Relaxed crystal structures

Ba2PdH4 (Pnma), relaxed in r2SCAN:
{"group": "Pnma", "cell": {"a": 8.054, "b": 5.775, "c": 10.182}, "sites": [["Ba", "4c", 0.6461, 0.25, 0.4034], ["Ba", "4c", 0.9869, 0.25, 0.6668], ["Pd", "4c", 0.241, 0.25, 0.4195], ["H", "4c", 0.0237, 0.25, 0.3888], ["H", "4c", 0.3282, 0.25, 0.5805], ["H", "8d", 0.3212, 0.9951, 0.3439]]}

Ba7Cu3H17 (P63mc), relaxed in r2SCAN:
{"group": "P6_3mc", "cell": {"a": 11.802, "c": 7.422}, "sites": [["Ba", "2b", "1/3", "2/3", 0], ["Ba", "6c", 0.1199, 0.8801, 0.2317], ["Ba", "6c", 0.4477, 0.5523, 0.5268], ["Cu", "6c", 0.1821, 0.8179, 0.7989], ["H", "2a", 0, 0, 0.0826], ["H", "2b", "1/3", "2/3", 0.6439], ["H", "6c", 0.1097, 0.8903, 0.883], ["H", "6c", 0.1739, 0.8261, 0.5819], ["H", "6c", 0.2503, 0.7497, 0.286], ["H", "12d", 0.1023, 0.436, 0.8647]]}

Ba2NiH6 (Cmce), relaxed in r2SCAN:
{"group": "Cmce", "cell": {"a": 14.642, "b": 5.801, "c": 5.801}, "sites": [["Ba", "8d", 0.3606, 0, 0], ["Ni", "4a", 0, 0, 0], ["H", "8d", 0.1045, 0, 0], ["H", "8e", 0.25, 0.2501, 0.25], ["H", "8f", 0, 0.189, 0.189]]}

Ba2PdH6 (Cmce), relaxed in r2SCAN:
{"group": "Cmce", "cell": {"a": 14.699, "b": 5.94, "c": 5.942}, "sites": [["Ba", "8d", 0.3573, 0, 0], ["Pd", "4a", 0, 0, 0], ["H", "8d", 0.1127, 0, 0], ["H", "8e", 0.25, 0.2503, 0.25], ["H", "8f", 0, 0.1988, 0.1991]]}

BaSrPdH6 (Aea2), relaxed in r2SCAN:
{"group": "Aea2", "cell": {"a": 5.729, "b": 5.729, "c": 14.39}, "sites": [["Ba", "4a", 0, 0, 0.3515], ["Sr", "4a", 0, 0, 0.6408], ["Pd", "4a", 0, 0, 0.003], ["H", "4a", 0, 0, 0.1167], ["H", "4a", 0, 0, 0.8864], ["H", "8b", 0.2507, 0.2506, 0.2391], ["H", "8b", 0.2083, 0.2082, 0.005]]}

BaSrPtH6 (Aea2), relaxed in r2SCAN:
{"group": "Aea2", "cell": {"a": 5.79, "b": 5.789, "c": 14.21}, "sites": [["Ba", "4a", 0, 0, 0.3527], ["Sr", "4a", 0, 0, 0.6396], ["Pt", "4a", 0, 0, 0.0028], ["H", "4a", 0, 0, 0.118], ["H", "4a", 0, 0, 0.8854], ["H", "8b", 0.2505, 0.2504, 0.2395], ["H", "8b", 0.2048, 0.2048, 0.0039]]}

BaSrPtH6 (C2221), relaxed in r2SCAN:
{"group": "C222_1", "cell": {"a": 14.117, "b": 5.839, "c": 5.81}, "sites": [["Ba", "4a", 0.6082, 0, 0], ["Sr", "4a", 0.897, 0, 0], ["Pt", "4a", 0.2522, 0, 0], ["H", "4a", 0.3696, 0, 0], ["H", "4a", 0.1356, 0, 0], ["H", "4b", 0, 0.234, 0.25], ["H", "4b", 0, 0.7666, 0.25], ["H", "8c", 0.2514, 0.2045, 0.2019]]}

BaSrPdH4 (Pnma), relaxed in r2SCAN:
{"group": "Pnma", "cell": {"a": 7.811, "b": 5.66, "c": 9.895}, "sites": [["Ba", "4c", 0.6504, 0.25, 0.4046], ["Sr", "4c", 0.9901, 0.25, 0.6675], ["Pd", "4c", 0.2307, 0.25, 0.4185], ["H", "4c", 0.0105, 0.25, 0.396], ["H", "4c", 0.3261, 0.25, 0.5851], ["H", "8d", 0.3177, 0.9939, 0.3361]]}

BaSrPtH6 (Pbam), relaxed in r2SCAN:
{"group": "Pbam", "cell": {"a": 5.792, "b": 5.79, "c": 14.201}, "sites": [["Ba", "4e", 0, 0, 0.352], ["Sr", "4f", 0, 0.5, 0.1392], ["Pt", "2a", 0, 0, 0], ["Pt", "2d", 0, 0.5, 0.5], ["H", "4e", 0, 0, 0.1162], ["H", "4f", 0, 0.5, 0.3835], ["H", "4g", 0.2051, 0.2051, 0], ["H", "4h", 0.2045, 0.7045, 0.5], ["H", "8i", 0.2503, 0.2503, 0.2392]]}

BaSrPtH6 (Pcca), relaxed in r2SCAN:
{"group": "Pcca", "cell": {"a": 5.788, "b": 14.21, "c": 5.789}, "sites": [["Ba", "4c", 0, 0.8855, 0.25], ["Sr", "4c", 0, 0.5983, 0.25], ["Pt", "4c", 0, 0.2647, 0.25], ["H", "4c", 0, 0.1475, 0.25], ["H", "4c", 0, 0.3799, 0.25], ["H", "4d", 0.25, 0, 0], ["H", "4e", 0.25, 0.5, 0.0009], ["H", "8f", 0.2048, 0.2657, 0.4549]]}
